Relaxed structures: amorphous La61Ta33Al6 oxide

A learned potential made each cell by melting and quenching, and DFT then relaxed it at 0 K.

A cell of the glass, with its volume free (Al2La22O66Ta12), relaxed in r2SCAN+rVV10:
102
Lattice="11.4696 0 0 0 11.4696 0 0 0 11.4696" pbc="T T T"
La 9.937 3.632 0.014
La 8.721 8.097 0.03
O 6.293 5.71 0.394
Ta 8.816 0.357 0.549
O 5.964 1.39 0.643
O 1.299 9.86 0.651
O 9.904 10.333 0.81
La 0.943 0.671 0.996
O 3.194 1.911 1
La 1.706 4.699 1.218
O 4.282 10.684 1.41
O 8.892 2.057 1.545
O 0.292 2.8 1.56
O 4.417 7.492 1.722
O 7.711 11.198 2.038
O 10.666 5 2.215
O 8.099 8.401 2.16
La 6.044 9.379 2.244
O 5.034 3.437 2.339
La 2.093 8.518 2.31
O 11.022 8.052 2.39
Ta 3.539 2.097 2.861
La 6.156 5.488 2.899
O 1.527 6.306 2.928
La 6.935 1.919 2.981
O 11.025 0.443 3.053
La 9.672 9.804 3.205
O 2.158 0.781 3.338
O 2.505 3.53 3.425
O 8.026 4.018 3.417
Ta 10.947 6.456 3.353
La 10.336 2.765 3.452
O 4.857 1.182 3.908
O 4.168 6.194 4.052
O 4.019 9.254 4.079
O 9.302 6.595 4.217
O 6.353 7.523 4.231
O 0.966 9.704 4.233
Ta 0.76 0.083 4.641
O 8.484 1.305 4.751
O 7.858 9.955 4.852
La 2.393 5.167 5.091
O 0.285 6.195 5.143
Ta 4.48 7.759 5.06
O 5.939 4.148 5.175
O 0.281 2.017 5.295
Al 7.215 8.458 5.452
La 8.207 4.947 5.606
O 10.525 11.037 5.599
La 4.675 11.192 5.8
Ta 8.586 0.028 6.138
O 10.421 4.146 6.065
O 2.957 7.48 6.129
O 2.033 11.451 6.099
O 5.651 8.749 6.328
O 8.027 7.374 6.49
Al 10.958 5.864 6.725
O 2.281 3.054 6.802
O 4.107 5.193 6.756
Ta 0.447 3.031 6.94
Ta 5.313 3.698 6.936
La 1.482 9.105 6.911
O 6.784 11.397 6.903
O 4.837 1.871 7.073
O 11.041 7.66 7.174
O 7.178 3.772 7.446
O 9.025 9.848 7.405
O 9.018 1.103 7.649
O 0.786 5.012 7.638
O 3.798 10.341 7.758
O 9.522 5.913 7.931
Ta 9.225 8.049 7.939
O 0.32 1.795 8.316
La 2.72 0.884 8.454
La 3.202 5.671 8.808
La 5.596 9.09 8.833
La 6.87 1.443 8.894
O 5.113 4.143 8.878
O 1.973 7.816 8.872
O 1.056 10.28 8.997
La 10.369 11.246 9.101
O 7.752 7.804 9.163
La 7.436 5.368 9.325
O 5.154 6.846 9.42
O 10.194 8.614 9.574
La 11.454 6.459 9.746
O 4.316 1.815 9.983
O 5.619 10.995 10.064
O 7.633 3.262 10.337
O 8.19 11.406 10.299
Ta 1.996 9.158 10.424
O 2.737 11.252 10.6
O 0.555 4.513 10.734
O 3.793 8.688 10.697
O 9.342 5.878 10.829
O 10.441 1.165 11.055
O 3.646 5.461 11.233
La 5.221 3.496 11.301
Ta 4.515 0.304 11.354
Ta 4.948 7.05 11.427
O 1.355 7.521 11.354
O 6.319 8.439 11.46

A cell of the glass, with its volume free (Al2La22O66Ta12), relaxed in r2SCAN+rVV10:
102
Lattice="11.4479 0 0 0 11.4479 0 0 0 11.4479" pbc="T T T"
O 6.418 1.944 0.189
Ta 4.281 8.533 0.205
O 7.01 4.8 0.334
Al 3.057 5.104 0.254
O 5.837 7.429 0.378
La 6.867 10.958 0.428
O 3.763 0.576 0.462
O 1.363 4.839 0.532
La 8.11 7.044 0.568
La 10.368 0.98 0.897
O 9.905 3.614 0.892
O 2.845 9.335 1.315
La 0.732 7.008 1.463
La 2.315 2.552 1.584
O 4.054 4.834 1.69
O 5.146 9.816 1.74
O 7.772 8.968 1.946
La 6.233 3.461 2.098
O 10.011 7.504 2.146
Ta 3.723 11.125 2.172
O 1.835 0.088 2.313
O 10.176 10.574 2.53
Al 9.355 9.026 2.734
O 4.208 1.51 2.842
O 8.805 2.062 2.815
O 0.143 2.448 2.85
Ta 9.9 3.756 2.751
O 7.035 11.403 2.926
O 8.326 4.766 3.058
O 2.245 6.969 3.225
O 11.147 5.108 3.446
O 4.889 7.327 3.438
Ta 3.921 5.701 3.48
O 2.309 4.124 3.585
La 6.34 9.232 3.768
O 5.153 4.387 4.033
O 4.105 10.589 4.043
La 0.308 11.318 4.132
Ta 7.944 0.957 4.18
O 8.786 8.642 4.408
Ta 0.847 3.439 4.57
O 6.76 2.265 4.76
O 0.686 9.1 4.843
La 8.717 6.213 4.947
O 10.35 3.319 4.992
La 3.077 8.711 4.999
O 9.534 0.486 5.09
O 1.589 1.808 5.131
La 0.722 6.713 5.118
La 4.028 1.437 5.209
O 3.342 6.039 5.298
O 6.576 6.118 5.588
O 7.14 11.06 5.707
O 1.236 4.544 6.14
O 5.208 8.748 6.2
La 9.815 9.507 6.4
O 10.375 7.1 6.512
O 2.931 10.934 6.479
O 0.039 11.368 6.575
O 3.779 3.518 6.671
La 6.262 3.849 6.657
O 2.189 7.29 6.984
Ta 6.11 7.342 7.017
O 5.416 1.369 7.104
La 10.305 2.041 7.09
Ta 3.028 5.209 7.057
O 7.926 7.861 7.116
O 8.603 5.157 7.19
Ta 7.106 0.516 7.418
O 7.958 2.167 7.491
O 4.897 5.758 7.558
Ta 1.597 0.095 7.712
O 8.921 11.079 8.031
O 1.039 1.871 8.146
Ta 9.319 6.553 8.283
La 4.497 9.889 8.502
O 9.965 8.582 8.744
O 0.976 10.082 8.693
O 2.269 5.215 8.777
O 5.666 7.809 8.795
O 6.363 11.388 9.038
O 3.044 0.26 9.123
O 6.138 3.638 9.078
La 1.16 7.566 9.121
O 10.114 2.927 9.221
O 10.817 5.853 9.154
O 8.033 6.34 9.66
Ta 9.42 10.231 9.79
La 4.662 1.88 9.916
La 0.682 3.635 9.878
O 3.121 8.876 10.03
La 5.53 5.718 10.06
La 8.101 3.146 10.294
O 8.73 0.504 10.664
O 8.205 9.252 10.729
O 5.233 9.852 10.702
O 3.536 3.658 10.829
O 10.837 10.592 10.931
La 1.709 10.613 11.005
O 3.424 6.711 11.209
O 0.657 8.268 11.162
O 0.888 1.693 11.413

A cell of the glass, with its volume free (Al2La22O66Ta12), relaxed in r2SCAN+rVV10:
102
Lattice="11.4316 0 0 0 11.4316 0 0 0 11.4316" pbc="T T T"
O 9.045 1.87 0.121
O 10.934 10.961 0.125
La 4.957 6.247 0.331
O 1.753 9.445 0.623
O 3.407 4.285 0.808
O 6.045 10.419 0.806
La 7.593 3.712 0.94
O 9.813 7.65 0.922
O 0.129 2.113 1.127
O 3.915 0.693 1.311
Ta 10.039 0.858 1.379
O 10.043 4.514 1.427
Ta 1.959 5.421 1.506
La 7.807 8.915 1.599
O 3.088 6.831 1.82
La 3.951 9.435 1.758
O 9.269 10.617 2.013
O 5.714 7.72 2.122
La 11.419 9.257 2.158
O 0.495 6.643 2.261
Ta 10.006 6.143 2.365
O 8.046 6.192 2.405
O 6.581 2.366 2.477
La 4.288 2.732 2.543
O 5.735 5.021 2.565
O 0.283 0.265 2.776
O 9.276 1.907 2.855
O 1.791 4.318 3.059
O 2.036 9.868 3.363
Ta 6.369 6.565 3.516
O 9.882 7.955 3.533
La 11.211 3.068 3.602
Al 7.682 1.956 3.777
O 10.39 5.29 4.025
O 7.371 8.328 3.992
O 4.543 9.458 4.093
O 7.616 0.324 4.365
O 2.609 1.539 4.396
Ta 1.158 11.418 4.491
O 5.141 2.455 4.747
Al 2.968 9.274 4.749
O 5.282 6.36 5.034
O 8.108 3.096 5.071
La 1.3 5.791 5.131
O 11.285 10.136 5.081
Ta 9.049 7.682 5.216
O 0.054 1.354 5.262
O 7.949 6.13 5.277
La 6.386 10.117 5.28
O 2.429 7.828 5.502
Ta 3.623 2.396 5.909
O 3.187 4.173 5.948
O 2.391 10.521 5.871
La 9.398 0.303 5.955
O 0.195 3.948 5.966
La 6.256 4.225 6.03
O 10.651 7.154 6.121
O 8.568 9.165 6.277
La 9.566 4.632 6.775
La 0.644 8.981 7.147
O 2.69 1.359 7.215
O 7.425 11.426 7.206
La 4.141 7.163 7.252
O 5.485 9.176 7.317
O 5.056 2.497 7.365
O 1.794 6.255 7.472
La 0.545 2.198 7.589
O 9.612 2.221 7.569
O 11.074 11.185 7.653
O 7.594 3.995 8.038
O 5.706 5.665 8.043
O 8.556 6.608 8.201
La 3.91 11.001 8.22
O 2.882 8.855 8.365
La 7.502 9.407 8.6
La 7.581 1.665 8.784
O 11.071 5.116 8.861
O 10.248 9.069 9.082
O 1.863 3.644 9.159
Ta 1.593 5.545 9.201
Ta 7.261 5.61 9.237
La 4.282 3.487 9.456
Ta 10.679 10.951 9.538
O 5.948 11.195 9.478
O 3.443 5.78 9.621
O 1.252 10.391 9.577
O 8.814 11.213 9.619
O 0.024 1.377 9.785
O 1.073 7.456 9.875
O 3.69 1.391 10.088
La 10.08 6.981 10.094
O 7.078 7.281 10.32
Ta 2.366 8.854 10.293
O 8.729 4.847 10.401
O 6.129 4.618 10.603
O 3.65 10.469 10.605
La 10.777 3.484 10.716
O 6.152 1.987 11.044
O 3.906 8.076 11.014
Ta 5.191 0.367 11.165
O 0.963 5.253 11.274
La 1.812 0.593 11.4

A cell of the glass, with its volume free (Al2La22O66Ta12), relaxed in r2SCAN+rVV10:
102
Lattice="11.4258 0 0 0 11.4258 0 0 0 11.4258" pbc="T T T"
O 8.243 1.146 0.055
O 1.726 7.29 0.152
La 5.071 8.364 0.308
O 10.153 8.119 0.427
La 9.331 5.725 0.483
O 7.374 7.367 0.514
Al 0.412 8.431 0.451
Ta 10.016 1.565 0.686
O 2.322 0.798 0.806
Al 1.494 10.693 1.023
O 0.05 5.794 1.262
O 11.353 0.19 1.427
O 6.44 4.726 1.37
O 8.125 9.881 1.408
Ta 4.421 4.725 1.503
O 2.405 4.821 1.456
O 3.252 9.944 1.479
O 4.213 6.638 1.715
La 6.868 0.498 1.929
O 10.795 2.861 1.908
O 4.016 2.855 2.011
O 0.806 9.206 1.977
La 1.532 2.412 2.252
O 9.106 0.965 2.405
O 5.654 9.399 2.478
O 8.809 5.084 2.695
La 1.807 6.935 2.703
La 10.285 10.221 3.119
O 6.913 2.838 3.266
Ta 7.015 4.803 3.296
Ta 3.69 10.367 3.253
O 8.982 8.19 3.374
Ta 7.167 8.761 3.515
O 2.339 0.172 3.645
O 4.978 4.808 3.604
O 5.102 0.24 3.685
O 6.736 6.785 3.675
La 9.462 2.766 3.885
O 7.902 10.508 4
O 0.197 7.648 4.194
O 3.186 8.817 4.219
La 4.506 2.578 4.286
O 11.168 4.569 4.484
O 2.072 3.16 4.587
O 10.942 1.053 4.746
La 9.664 6.467 4.786
O 7.905 4.611 5.049
O 2.459 6.028 5.164
La 4.741 6.939 5.15
O 6.301 8.84 5.22
O 8.461 1.443 5.616
O 10.691 10.03 5.641
Ta 1.161 4.645 5.678
La 6.54 11.238 5.758
La 1.157 8.42 6.038
La 1.484 1.245 6.06
Ta 9.781 0.206 6.217
O 3.79 0.441 6.177
O 5.937 2.122 6.19
O 0.204 6.141 6.687
O 3.637 3.391 6.873
O 0.832 3.388 7.042
O 5.625 6.022 6.986
O 9.014 7.248 7.015
O 3.646 8.722 7.161
La 7.509 3.825 7.26
O 8.433 10.768 7.287
O 1.683 10.485 7.446
O 10.884 0.955 7.534
Ta 4.513 1.887 7.502
O 9.62 4.788 7.886
Ta 3.597 10.489 7.876
O 5.452 11.307 7.97
Ta 10.238 6.585 8.301
O 0.154 8.08 8.445
La 6.891 7.4 8.515
O 3.06 1.095 8.57
O 8.279 2.322 8.802
La 4.433 5.019 8.824
O 5.419 2.694 8.941
La 10.722 3.073 9.107
La 11.2 10.563 9.139
O 6.874 5.092 9.266
La 2.415 7.931 9.429
La 7.411 0.139 9.451
O 2.344 5.608 9.672
O 4.723 7.202 9.699
O 8.988 7.228 9.658
O 3.632 9.975 9.657
O 11.103 5.522 9.997
O 9.214 10.154 10.104
O 6.788 9.266 10.217
O 10.847 1.113 10.421
La 3.655 1.792 10.836
La 7.039 3.269 10.8
O 1.057 9.773 10.905
O 1.255 3.337 10.968
O 4.53 4.159 11.108
O 9.443 3.392 11.233
Ta 1.219 5.19 11.207
O 5.739 1.091 11.308
Ta 8.426 8.845 11.307

A cell of the glass, with its volume free (Al3La22O65Ta11), relaxed in r2SCAN+rVV10:
101
Lattice="11.4255 0 0 0 11.4255 0 0 0 11.4255" pbc="T T T"
O 0.372 0.074 0.086
O 2.876 7.44 0.335
O 6.068 2.392 0.52
O 9.566 1.768 0.606
O 8.764 8.518 0.564
O 3.037 1.543 0.743
O 10.944 6.56 0.731
La 1.309 9.144 0.694
O 0.105 3.611 0.885
O 3.443 10.241 1.065
O 8.749 4.381 1.257
O 5.984 5.352 1.395
O 6.276 8.591 1.694
La 4.355 3.193 2.123
La 7.664 1.439 2.219
La 0.252 1.63 2.296
O 3.01 5.107 2.3
O 8.583 10.583 2.307
La 0.814 5.486 2.438
La 4.127 7.102 2.377
Ta 7.936 8.768 2.504
O 5.072 0.612 2.582
O 1.755 7.747 2.637
O 1.265 10.768 2.565
Ta 3.177 11.4 2.586
O 8.479 6.887 2.737
Ta 7.406 5.211 2.819
O 6.718 3.405 3.068
O 2.468 1.645 3.307
O 9.858 1.436 3.598
O 10.213 8.828 3.737
O 0.39 3.57 3.978
O 6.109 6.016 3.95
O 3.47 10.269 4.051
O 8.582 4.767 4.341
O 7.25 9.085 4.25
La 1.213 9.158 4.335
O 4.32 3.279 4.457
O 7.413 1.171 4.726
La 9.346 10.813 4.804
La 9.686 6.936 4.979
O 3.424 7.115 4.979
La 5.674 11.022 4.96
O 0.728 6.47 5.168
La 2.324 2.986 5.296
La 9.866 3.074 5.321
La 6.304 3.326 5.422
O 0.311 11.139 5.487
La 5.678 7.403 6.053
Ta 2.21 6.695 6.328
O 4.856 9.487 6.431
O 8.023 7.1 6.498
O 9.975 8.89 6.546
O 7.63 10.348 6.63
O 2.299 1.039 6.745
O 2.985 4.916 6.699
O 1.744 8.541 6.721
O 9.907 1.057 6.76
O 5.388 1.204 6.799
Ta 0.427 0.793 7.008
O 0.4 2.941 7.126
O 7.931 3.173 7.095
O 10.002 4.942 7.123
O 5.767 5.196 7.251
Ta 8.312 8.863 7.621
La 7.804 1.034 7.862
O 3.757 7.043 7.89
La 3.31 10.078 7.882
O 0.96 5.972 8.064
Al 4.563 1.627 8.278
Ta 4.16 4.965 8.278
O 6.727 8.089 8.345
O 3.739 3.145 8.387
Ta 11.283 4.476 8.371
La 7.974 5.343 8.361
La 0.034 8.668 8.392
O 0.571 11.136 8.507
O 9.419 7.484 8.911
O 8.726 10.098 9.062
O 3.567 0.565 9.274
O 5.988 1.7 9.333
O 2.047 8.677 9.586
O 11.21 2.98 9.697
O 4.537 9.277 9.798
O 5.918 4.521 9.892
O 10.183 5.213 9.933
O 3.315 5.549 9.86
Ta 3.55 7.539 10.034
O 8.316 3.184 10.053
La 1.592 1.52 10.357
Al 6.608 2.94 10.393
O 10.857 8.746 10.646
La 6.725 8.841 10.591
O 7.856 6.382 10.757
O 5.268 7.052 10.837
Ta 9.723 7.16 10.921
Al 6.281 5.708 11.16
La 4.947 0.264 11.283
La 9.535 10.819 11.275
O 7.187 11.095 11.302
Ta 9.84 3.546 11.369

A cell of the glass, with its volume free (Al2La22O66Ta12), relaxed in r2SCAN+rVV10:
102
Lattice="11.5295 0 0 0 11.5295 0 0 0 11.5295" pbc="T T T"
O 6.118 11.436 0.011
O 0.431 0.806 0.062
O 7.871 5.072 0.081
O 10.212 6.954 0.113
O 2.398 2.68 0.422
O 10.813 9.739 0.491
La 3.441 7.4 0.989
Ta 0.032 7.982 1.021
O 6.003 3.808 1.253
O 7.18 7.382 1.278
La 7.279 1.642 1.412
La 10.116 4.813 1.416
La 6.667 9.672 1.436
Ta 6.827 5.601 1.729
O 1.668 8.865 1.757
O 4.718 1.509 1.882
La 10.675 0.475 1.972
La 3.717 3.73 1.998
O 9.507 2.476 2.093
O 2.108 5.641 2.141
O 8.435 11.183 2.227
O 5.124 6.021 2.566
O 11.149 6.988 2.599
O 8.147 5.133 2.931
O 11.464 4.317 3.197
O 3.63 8.125 3.235
O 2.918 10.99 3.233
O 5.951 11.106 3.317
Ta 4.35 0.632 3.58
Ta 1.22 5.585 3.818
Ta 2.038 9.292 3.816
O 0.202 9.743 3.847
O 3.443 2.449 3.932
Al 4.397 6.747 4.01
O 7.442 1.701 4.133
O 8.027 9.341 4.193
Ta 8.037 11.356 4.204
O 3.343 5.354 4.293
O 9.81 0.362 4.449
La 9.48 3.231 4.458
O 1.274 7.38 4.614
La 10.049 8.15 4.607
O 1.514 4.299 5.254
O 10.364 5.463 5.324
O 5.342 7.204 5.355
O 4.693 0.651 5.45
Ta 3.462 3.693 5.546
O 5.378 3.66 5.463
O 2.628 9.589 5.558
O 7.393 11.248 6.03
O 10.755 2.398 6.097
La 6.63 8.994 6.243
O 8.034 7.008 6.335
O 8.146 4.265 6.429
La 6.564 1.86 6.568
O 9.786 9.668 6.557
O 2.742 2.363 6.671
La 6.086 5.531 6.794
O 10.641 7.403 6.848
Ta 9.377 5.705 6.893
La 10.463 0.38 7.071
O 3.786 4.864 7.092
La 1.39 8.137 7.094
La 3.322 0.15 7.381
La 0.724 3.586 7.363
O 1.095 10.734 7.72
O 5.044 9.887 7.839
O 1.366 6.013 7.935
O 8.408 1.323 8.105
O 10.213 4.555 8.241
Ta 9.702 8.708 8.192
O 7.775 9.06 8.425
O 5.343 1.034 8.501
O 5.392 7.28 8.641
O 9.19 6.86 8.785
O 11.282 1.885 9.016
O 6.853 4.842 9.078
O 2.798 7.992 9.15
O 11.441 8.429 9.096
La 3.316 5.516 9.19
Ta 4.42 8.878 9.322
O 9.922 10.428 9.272
La 7.168 11.284 9.398
O 2.225 1.304 9.557
La 9.224 2.761 9.694
O 1.545 4.083 9.668
La 11.372 6.057 9.738
O 3.441 10.512 9.902
La 1.026 10.591 9.965
O 4.445 3.52 10.139
La 7.317 7.252 10.287
Ta 1.027 2.429 10.621
O 6.978 2.427 10.68
Ta 6.118 4.145 10.66
La 4.232 1.183 10.801
Al 9.491 10.418 11.016
O 10.984 3.637 11.147
O 5.16 8.656 11.08
O 8.085 9.412 11.109
O 9.067 0.575 11.267
O 5.208 5.829 11.319
O 1.312 7.124 11.431
